Relaxed structures: Pm-3m NbIr3(110) on Pm-3m FeCo(110)

1 cell of NbIr3(110) on 2 of FeCo(110), with [001] along [1-10]; the film is strained by +2.9% and +2.9% in the plane and −1.1% along its normal. The learned potential PET-MAD placed the film on the substrate, for up to three pairs of terminations. DFT then relaxed up to 6 Å on each side of the interface, with the rest of the substrate held and the rest of the film rigid, and the same atoms of each slab alone.

The interface (12 Co, 12 Fe, 15 Ir and 5 Nb atoms), relaxed in r2SCAN+rVV10:
44
Lattice="0 3.9993 0 -5.6559 0 0 0 0 38.4" pbc="T T F"
Co -4.242 0 7.249
Co -1.414 0 7.249
Fe -2.828 2 7.249
Fe 0 2 7.249
Fe -2.828 0 9.249
Fe 0 0 9.249
Co -4.242 2 9.249
Co -1.414 2 9.249
Co -4.242 0 11.249
Co -1.414 0 11.249
Fe -2.828 2 11.249
Fe 0 2 11.249
Fe -2.828 0 13.234
Fe 0 0 13.237
Co -4.242 2 13.248
Co -1.413 2 13.248
Co -4.235 0.001 15.21
Co -1.421 0.001 15.21
Fe -2.828 2 15.281
Fe 0 2 15.28
Fe 0 0.001 17.128
Fe -2.828 0.001 17.207
Co -4.232 2.001 17.258
Co -1.424 2.001 17.258
Ir -4.293 0.006 19.187
Ir -1.363 0.006 19.187
Nb -2.828 2.007 20.292
Ir 0 2.006 20.475
Ir -4.238 0.006 21.828
Ir -1.417 0.006 21.828
Nb 0 2.006 23.109
Ir -2.827 2.006 23.15
Ir -4.241 0.006 24.51
Ir -1.413 0.007 24.507
Nb -2.827 2.006 25.869
Ir 0 2.008 25.869
Ir -4.242 0.005 27.235
Ir -1.411 0.004 27.235
Ir -2.827 2.007 28.582
Nb -0.003 2.005 28.585
Ir -4.221 0.004 30.042
Ir -1.433 0.004 30.045
Ir -5.652 2.006 31.127
Nb -2.825 2.005 31.119

The strained slab of Pm-3m NbIr3(110) alone (15 Ir and 5 Nb atoms), relaxed in r2SCAN+rVV10:
20
Lattice="0 3.9993 0 -5.6559 0 0 0 0 25.6" pbc="T T F"
Ir -1.462 0.017 6.85
Ir -4.194 0.017 6.85
Nb -2.829 2.017 8.011
Ir -0.001 2.016 8.093
Ir -4.255 0.017 9.454
Ir -1.403 0.016 9.454
Ir -2.829 2.016 10.799
Nb -0.001 2.017 10.769
Ir -4.243 0.016 12.139
Ir -1.415 0.017 12.136
Nb -2.829 2.016 13.497
Ir -0.001 2.018 13.497
Ir -4.244 0.015 14.864
Ir -1.413 0.014 14.864
Ir -2.829 2.017 16.211
Nb -0.004 2.015 16.214
Ir -4.223 0.014 17.67
Ir -1.435 0.014 17.673
Nb -2.826 2.015 18.747
Ir -5.653 2.015 18.755

The interface (12 Co, 12 Fe, 15 Ir and 5 Nb atoms), relaxed in r2SCAN+rVV10:
44
Lattice="0 3.9993 0 -5.6559 0 0 0 0 38.4" pbc="T T F"
Co -4.242 0 7.22
Co -1.414 0 7.22
Fe -2.828 2 7.22
Fe 0 2 7.22
Fe -2.828 0 9.22
Fe 0 0 9.22
Co -4.242 2 9.22
Co -1.414 2 9.22
Co -4.242 0 11.219
Co -1.414 0 11.219
Fe -2.828 2 11.219
Fe 0 2 11.219
Fe -2.828 0 13.202
Fe 0 0 13.202
Co -4.242 2 13.217
Co -1.414 2 13.215
Co -4.242 0 15.168
Co -1.415 0 15.174
Fe -2.817 1.999 15.242
Fe -0.011 1.999 15.243
Fe -5.65 0 17.112
Fe -2.835 0 17.112
Co -4.241 2 17.161
Co -1.413 1.999 17.298
Nb -4.25 3.993 19.242
Ir -1.42 3.994 19.167
Ir -2.817 1.994 20.383
Ir -0.027 1.994 20.385
Ir -4.249 3.994 21.841
Nb -1.422 3.994 21.829
Ir -2.834 1.994 23.139
Ir -0.007 1.994 23.139
Nb -4.249 3.993 24.509
Ir -1.421 3.995 24.509
Ir -2.835 1.993 25.87
Ir -0.006 1.994 25.867
Ir -4.249 3.994 27.223
Nb -1.422 3.996 27.263
Ir -2.835 1.994 28.57
Ir -0.007 1.99 28.569
Ir -1.42 3.995 29.924
Nb -4.247 0 30.038
Ir -5.614 1.996 31.16
Ir -2.876 1.993 31.164

The strained slab of Pm-3m NbIr3(110) alone (15 Ir and 5 Nb atoms), relaxed in r2SCAN+rVV10:
20
Lattice="0 3.9993 0 -5.6559 0 0 0 0 25.6" pbc="T T F"
Nb -4.251 3.993 6.858
Ir -1.425 3.992 6.867
Ir -5.643 1.993 7.924
Ir -2.86 1.993 7.925
Ir -4.252 3.993 9.375
Nb -1.424 3.994 9.41
Ir -2.839 1.993 10.73
Ir -0.008 1.993 10.729
Nb -4.251 3.993 12.102
Ir -1.424 3.994 12.102
Ir -2.837 1.993 13.463
Ir -0.009 1.993 13.461
Ir -4.252 3.994 14.816
Nb -1.425 3.995 14.856
Ir -2.838 1.994 16.163
Ir -0.009 1.99 16.162
Ir -1.423 3.994 17.518
Nb -4.25 3.999 17.632
Ir -5.616 1.995 18.753
Ir -2.878 1.993 18.757
